Relaxed surfaces of Ti3O6N8B8 (P-3)

Miller indices refer to the conventional cell with roughly a = 5.0 Å, c = 11.9 Å. A slab's termination, or an adsorbate's site, needn't be the most stable one. Unless it was free, the lattice is the bulk crystal's, which may come from another functional.

A (0001) slab (8 B, 8 N, 6 O and 3 Ti atoms), relaxed in r2SCAN:
25
Lattice="5.0356 0 0 -2.5178 4.3609 0 0 0 23.1264" pbc="T T F"
B 1.258 0.727 7.359
B 3.777 0.726 7.359
N -0.001 1.454 7.353
N 2.518 1.454 7.37
B 0 2.907 7.358
B 2.518 2.908 7.359
N -1.259 3.635 7.353
N 1.259 3.634 7.353
O 0.806 1.471 10.579
O -1.647 2.927 10.579
O 0.841 4.324 10.579
Ti 2.518 1.454 11.319
Ti 0 0 11.563
Ti 0 2.907 11.808
O 1.677 0.037 12.548
O 4.165 1.434 12.548
O 1.711 2.89 12.548
N 1.258 0.727 15.773
N 3.776 0.726 15.773
B 0 1.453 15.767
B 2.518 1.454 15.769
N 0 2.907 15.757
N 2.519 2.907 15.773
B -1.259 3.635 15.767
B 1.26 3.634 15.767
